Relaxed structures from a DFT study of CH3C adsorbed on Ru(10-15)

They can include metastable forms and reference structures, such as a clean host or a free molecule. Learned potentials proposed many of the starting structures, and made any amorphous part.

A slab (C2H3Ru80), relaxed in rev-vdW-DF2 with the first 40 atoms held:
85
Lattice="12.5651 0 0 -1.1695 10.7792 0 0 0 22.5" pbc="T T F"
Ru 6.883 0.747 6
Ru 6.591 3.442 6
Ru 6.299 6.136 6
Ru 6.006 8.831 6
Ru 0.308 0.034 6.134
Ru 0.016 2.728 6.134
Ru -0.276 5.423 6.134
Ru -0.569 8.118 6.134
Ru 4.544 1.856 6.804
Ru 4.252 4.551 6.804
Ru 3.96 7.246 6.804
Ru 3.667 9.941 6.804
Ru 10.535 1.143 6.937
Ru 10.242 3.838 6.937
Ru 9.95 6.533 6.937
Ru 9.657 9.227 6.937
Ru 2.498 0.271 7.607
Ru 2.205 2.966 7.607
Ru 1.913 5.661 7.607
Ru 1.621 8.355 7.607
Ru 8.196 2.252 7.741
Ru 7.903 4.947 7.741
Ru 7.611 7.642 7.741
Ru 7.318 10.337 7.741
Ru 0.159 1.381 8.411
Ru -0.134 4.075 8.411
Ru -0.426 6.77 8.411
Ru -0.718 9.465 8.411
Ru 6.149 0.667 8.544
Ru 5.857 3.362 8.544
Ru 5.564 6.057 8.544
Ru 5.272 8.752 8.544
Ru 10.385 2.49 9.214
Ru 10.092 5.185 9.214
Ru 9.8 7.88 9.214
Ru 9.508 10.574 9.214
Ru 3.81 1.777 9.348
Ru 3.518 4.471 9.348
Ru 3.225 7.166 9.348
Ru 2.933 9.861 9.348
Ru 8.351 0.905 10.008
Ru 8.056 3.603 10.01
Ru 7.754 6.295 9.986
Ru 7.472 8.989 10.011
Ru 1.77 0.199 10.111
Ru 1.477 2.878 10.111
Ru 1.179 5.583 10.125
Ru 0.886 8.272 10.125
Ru 6.01 2.016 10.791
Ru 5.712 4.707 10.795
Ru 5.412 7.404 10.796
Ru 5.125 10.104 10.795
Ru 11.963 1.298 10.936
Ru 11.685 3.998 10.921
Ru 11.381 6.688 10.948
Ru 11.101 9.382 10.921
Ru 3.924 0.424 11.649
Ru 3.631 3.122 11.649
Ru 3.334 5.817 11.645
Ru 3.043 8.508 11.645
Ru 9.632 2.414 11.741
Ru 9.329 5.108 11.742
Ru 9.037 7.792 11.744
Ru 8.755 10.487 11.742
Ru 1.574 1.532 12.323
Ru 1.313 4.189 12.314
Ru 0.719 9.663 12.314
Ru 1.062 6.93 12.394
Ru 7.554 0.82 12.469
Ru 7.255 3.514 12.47
Ru 6.967 6.21 12.467
Ru 6.667 8.905 12.47
Ru 11.884 2.684 13.079
Ru 11.549 5.261 13.148
Ru 11.24 8.118 13.147
Ru 11.012 10.708 13.08
Ru 5.319 1.941 13.225
Ru 5.032 4.637 13.231
Ru 4.724 7.328 13.229
Ru 4.448 10.027 13.232
C -0.086 6.807 14.048
C 0.366 6.855 15.483
H 1.067 6.033 15.702
H 0.878 7.807 15.702
H -0.492 6.763 16.171

A slab (C2H3Ru80), relaxed in rev-vdW-DF2 with the first 40 atoms held:
85
Lattice="12.5651 0 0 -1.1695 10.7792 0 0 0 22.5" pbc="T T F"
Ru 6.883 0.747 6
Ru 6.591 3.442 6
Ru 6.299 6.136 6
Ru 6.006 8.831 6
Ru 0.308 0.034 6.134
Ru 0.016 2.728 6.134
Ru -0.276 5.423 6.134
Ru -0.569 8.118 6.134
Ru 4.544 1.856 6.804
Ru 4.252 4.551 6.804
Ru 3.96 7.246 6.804
Ru 3.667 9.941 6.804
Ru 10.535 1.143 6.937
Ru 10.242 3.838 6.937
Ru 9.95 6.533 6.937
Ru 9.657 9.227 6.937
Ru 2.498 0.271 7.607
Ru 2.205 2.966 7.607
Ru 1.913 5.661 7.607
Ru 1.621 8.355 7.607
Ru 8.196 2.252 7.741
Ru 7.903 4.947 7.741
Ru 7.611 7.642 7.741
Ru 7.318 10.337 7.741
Ru 0.159 1.381 8.411
Ru -0.134 4.075 8.411
Ru -0.426 6.77 8.411
Ru -0.718 9.465 8.411
Ru 6.149 0.667 8.544
Ru 5.857 3.362 8.544
Ru 5.564 6.057 8.544
Ru 5.272 8.752 8.544
Ru 10.385 2.49 9.214
Ru 10.092 5.185 9.214
Ru 9.8 7.88 9.214
Ru 9.508 10.574 9.214
Ru 3.81 1.777 9.348
Ru 3.518 4.471 9.348
Ru 3.225 7.166 9.348
Ru 2.933 9.861 9.348
Ru 8.34 0.906 10.004
Ru 8.055 3.599 10.011
Ru 7.767 6.296 10.01
Ru 7.469 8.992 10.01
Ru 1.769 0.189 10.12
Ru 1.478 2.889 10.12
Ru 1.18 5.585 10.11
Ru 0.888 8.271 10.111
Ru 6 2.018 10.799
Ru 5.709 4.711 10.797
Ru 5.417 7.405 10.798
Ru 5.125 10.096 10.797
Ru 11.988 1.301 10.912
Ru 11.682 3.989 10.941
Ru 11.376 6.687 10.948
Ru 11.095 9.389 10.941
Ru 3.918 0.43 11.646
Ru 3.63 3.117 11.649
Ru 3.341 5.817 11.642
Ru 3.043 8.506 11.645
Ru 9.336 5.098 11.743
Ru 9.042 7.803 11.743
Ru 9.633 2.397 11.785
Ru 8.752 10.506 11.786
Ru 1.579 1.534 12.329
Ru 1.321 4.255 12.318
Ru 0.982 6.922 12.33
Ru 0.74 9.598 12.319
Ru 7.515 0.816 12.483
Ru 7.241 3.523 12.475
Ru 6.967 6.21 12.47
Ru 6.656 8.894 12.476
Ru 11.854 2.634 13.088
Ru 11.618 5.324 13.082
Ru 11.319 8.071 13.081
Ru 10.974 10.749 13.088
Ru 5.299 1.944 13.232
Ru 5.023 4.636 13.231
Ru 4.731 7.329 13.231
Ru 4.422 10.018 13.228
C 10.372 1.125 13.398
H 8.628 0.907 14.707
C 9.73 1.055 14.773
H 9.886 1.987 15.345
H 10.122 0.208 15.364

A slab (C2H3Ru80), relaxed in rev-vdW-DF2 with the first 40 atoms held:
85
Lattice="12.5651 0 0 -1.1695 10.7792 0 0 0 22.5" pbc="T T F"
Ru 6.883 0.747 6
Ru 6.591 3.442 6
Ru 6.299 6.136 6
Ru 6.006 8.831 6
Ru 0.308 0.034 6.134
Ru 0.016 2.728 6.134
Ru -0.276 5.423 6.134
Ru -0.569 8.118 6.134
Ru 4.544 1.856 6.804
Ru 4.252 4.551 6.804
Ru 3.96 7.246 6.804
Ru 3.667 9.941 6.804
Ru 10.535 1.143 6.937
Ru 10.242 3.838 6.937
Ru 9.95 6.533 6.937
Ru 9.657 9.227 6.937
Ru 2.498 0.271 7.607
Ru 2.205 2.966 7.607
Ru 1.913 5.661 7.607
Ru 1.621 8.355 7.607
Ru 8.196 2.252 7.741
Ru 7.903 4.947 7.741
Ru 7.611 7.642 7.741
Ru 7.318 10.337 7.741
Ru 0.159 1.381 8.411
Ru -0.134 4.075 8.411
Ru -0.426 6.77 8.411
Ru -0.718 9.465 8.411
Ru 6.149 0.667 8.544
Ru 5.857 3.362 8.544
Ru 5.564 6.057 8.544
Ru 5.272 8.752 8.544
Ru 10.385 2.49 9.214
Ru 10.092 5.185 9.214
Ru 9.8 7.88 9.214
Ru 9.508 10.574 9.214
Ru 3.81 1.777 9.348
Ru 3.518 4.471 9.348
Ru 3.225 7.166 9.348
Ru 2.933 9.861 9.348
Ru 8.346 0.908 10.01
Ru 8.047 3.6 10.004
Ru 7.762 6.294 10.011
Ru 7.475 8.991 10.01
Ru 1.765 0.186 10.111
Ru 1.477 2.884 10.12
Ru 1.186 5.584 10.12
Ru 0.887 8.28 10.11
Ru 6.002 2.012 10.797
Ru 5.707 4.713 10.799
Ru 5.416 7.406 10.797
Ru 5.125 10.1 10.798
Ru 11.972 1.305 10.94
Ru 11.696 3.996 10.912
Ru 11.39 6.683 10.94
Ru 11.084 9.382 10.947
Ru 3.92 0.422 11.645
Ru 3.626 3.125 11.645
Ru 3.338 5.812 11.649
Ru 3.049 8.511 11.642
Ru 9.043 7.792 11.743
Ru 8.749 10.498 11.743
Ru 9.629 2.422 11.787
Ru 9.341 5.092 11.784
Ru 1.618 1.513 12.319
Ru 1.287 4.229 12.329
Ru 1.029 6.95 12.318
Ru 0.689 9.617 12.33
Ru 7.534 0.81 12.476
Ru 7.223 3.511 12.483
Ru 6.949 6.218 12.474
Ru 6.675 8.905 12.47
Ru 11.852 2.665 13.087
Ru 11.562 5.33 13.088
Ru 11.326 8.019 13.082
Ru 11.027 10.766 13.081
Ru 5.299 1.934 13.228
Ru 5.007 4.639 13.232
Ru 4.731 7.331 13.231
Ru 4.439 10.024 13.232
C 10.082 3.82 13.399
H 8.337 3.682 14.716
C 9.447 3.753 14.777
H 9.787 2.867 15.341
H 9.668 4.657 15.373

A slab (C2H3Ru80), relaxed in rev-vdW-DF2 with the first 40 atoms held:
85
Lattice="12.5651 0 0 -1.1695 10.7792 0 0 0 22.5" pbc="T T F"
Ru 6.883 0.747 6
Ru 6.591 3.442 6
Ru 6.299 6.136 6
Ru 6.006 8.831 6
Ru 0.308 0.034 6.134
Ru 0.016 2.728 6.134
Ru -0.276 5.423 6.134
Ru -0.569 8.118 6.134
Ru 4.544 1.856 6.804
Ru 4.252 4.551 6.804
Ru 3.96 7.246 6.804
Ru 3.667 9.941 6.804
Ru 10.535 1.143 6.937
Ru 10.242 3.838 6.937
Ru 9.95 6.533 6.937
Ru 9.657 9.227 6.937
Ru 2.498 0.271 7.607
Ru 2.205 2.966 7.607
Ru 1.913 5.661 7.607
Ru 1.621 8.355 7.607
Ru 8.196 2.252 7.741
Ru 7.903 4.947 7.741
Ru 7.611 7.642 7.741
Ru 7.318 10.337 7.741
Ru 0.159 1.381 8.411
Ru -0.134 4.075 8.411
Ru -0.426 6.77 8.411
Ru -0.718 9.465 8.411
Ru 6.149 0.667 8.544
Ru 5.857 3.362 8.544
Ru 5.564 6.057 8.544
Ru 5.272 8.752 8.544
Ru 10.385 2.49 9.214
Ru 10.092 5.185 9.214
Ru 9.8 7.88 9.214
Ru 9.508 10.574 9.214
Ru 3.81 1.777 9.348
Ru 3.518 4.471 9.348
Ru 3.225 7.166 9.348
Ru 2.933 9.861 9.348
Ru 8.338 0.906 9.987
Ru 8.056 3.6 10.011
Ru 7.766 6.295 10.008
Ru 7.472 8.993 10.01
Ru 1.764 0.194 10.124
Ru 1.471 2.882 10.125
Ru 1.185 5.588 10.111
Ru 0.893 8.268 10.111
Ru 5.997 2.015 10.796
Ru 5.71 4.714 10.795
Ru 5.425 7.405 10.791
Ru 5.127 10.097 10.795
Ru 11.965 1.298 10.948
Ru 11.686 3.993 10.921
Ru 11.378 6.687 10.937
Ru 11.101 9.387 10.921
Ru 3.919 0.428 11.645
Ru 3.628 3.119 11.646
Ru 3.339 5.814 11.649
Ru 3.046 8.511 11.649
Ru 9.622 2.402 11.744
Ru 9.339 5.097 11.742
Ru 9.047 7.804 11.741
Ru 8.744 10.498 11.742
Ru 1.304 4.273 12.314
Ru 0.99 6.921 12.323
Ru 0.728 9.578 12.314
Ru 1.647 1.541 12.393
Ru 7.552 0.821 12.467
Ru 7.252 3.516 12.47
Ru 6.969 6.21 12.469
Ru 6.67 8.904 12.47
Ru 11.826 2.728 13.147
Ru 11.597 5.318 13.08
Ru 11.3 8.073 13.08
Ru 10.964 10.65 13.148
Ru 5.309 1.938 13.229
Ru 5.033 4.638 13.233
Ru 4.734 7.33 13.225
Ru 4.447 10.027 13.231
C 0.499 1.417 14.048
C 0.957 1.463 15.48
H 1.706 0.679 15.677
H 1.415 2.438 15.715
H 0.112 1.308 16.172

A slab (C2H3Ru80), relaxed in rev-vdW-DF2 with the first 40 atoms held:
85
Lattice="12.5651 0 0 -1.1695 10.7792 0 0 0 22.5" pbc="T T F"
Ru 6.883 0.747 6
Ru 6.591 3.442 6
Ru 6.299 6.136 6
Ru 6.006 8.831 6
Ru 0.308 0.034 6.134
Ru 0.016 2.728 6.134
Ru -0.276 5.423 6.134
Ru -0.569 8.118 6.134
Ru 4.544 1.856 6.804
Ru 4.252 4.551 6.804
Ru 3.96 7.246 6.804
Ru 3.667 9.941 6.804
Ru 10.535 1.143 6.937
Ru 10.242 3.838 6.937
Ru 9.95 6.533 6.937
Ru 9.657 9.227 6.937
Ru 2.498 0.271 7.607
Ru 2.205 2.966 7.607
Ru 1.913 5.661 7.607
Ru 1.621 8.355 7.607
Ru 8.196 2.252 7.741
Ru 7.903 4.947 7.741
Ru 7.611 7.642 7.741
Ru 7.318 10.337 7.741
Ru 0.159 1.381 8.411
Ru -0.134 4.075 8.411
Ru -0.426 6.77 8.411
Ru -0.718 9.465 8.411
Ru 6.149 0.667 8.544
Ru 5.857 3.362 8.544
Ru 5.564 6.057 8.544
Ru 5.272 8.752 8.544
Ru 10.385 2.49 9.214
Ru 10.092 5.185 9.214
Ru 9.8 7.88 9.214
Ru 9.508 10.574 9.214
Ru 3.81 1.777 9.348
Ru 3.518 4.471 9.348
Ru 3.225 7.166 9.348
Ru 2.933 9.861 9.348
Ru 8.35 0.91 10.004
Ru 8.051 3.6 9.989
Ru 7.766 6.291 10.004
Ru 7.468 8.991 10.007
Ru 1.757 0.191 10.111
Ru 1.475 2.886 10.115
Ru 1.172 5.579 10.111
Ru 0.892 8.276 10.114
Ru 6.002 2.025 10.799
Ru 5.711 4.701 10.799
Ru 5.411 7.402 10.791
Ru 5.118 10.101 10.791
Ru 11.966 1.299 10.935
Ru 11.672 3.993 10.934
Ru 11.378 6.69 10.936
Ru 11.09 9.381 10.934
Ru 3.894 0.411 11.617
Ru 3.636 3.121 11.646
Ru 3.306 5.823 11.615
Ru 9.624 2.405 11.743
Ru 9.331 5.104 11.743
Ru 9.037 7.797 11.739
Ru 3.054 8.511 11.656
Ru 8.748 10.492 11.739
Ru 1.58 1.534 12.319
Ru 1.286 4.228 12.318
Ru 0.986 6.927 12.323
Ru 0.696 9.613 12.324
Ru 7.571 0.8 12.456
Ru 6.982 6.237 12.456
Ru 6.659 8.902 12.469
Ru 7.284 3.516 12.559
Ru 11.879 2.651 13.081
Ru 11.593 5.346 13.078
Ru 11.296 8.044 13.082
Ru 11.009 10.739 13.079
Ru 4.737 7.307 13.22
Ru 4.441 10.048 13.22
Ru 5.363 1.929 13.272
Ru 5.066 4.656 13.271
C 6.208 3.403 14.355
C 6.649 3.449 15.781
H 7.335 2.617 16.009
H 7.171 4.395 16
H 5.787 3.373 16.466
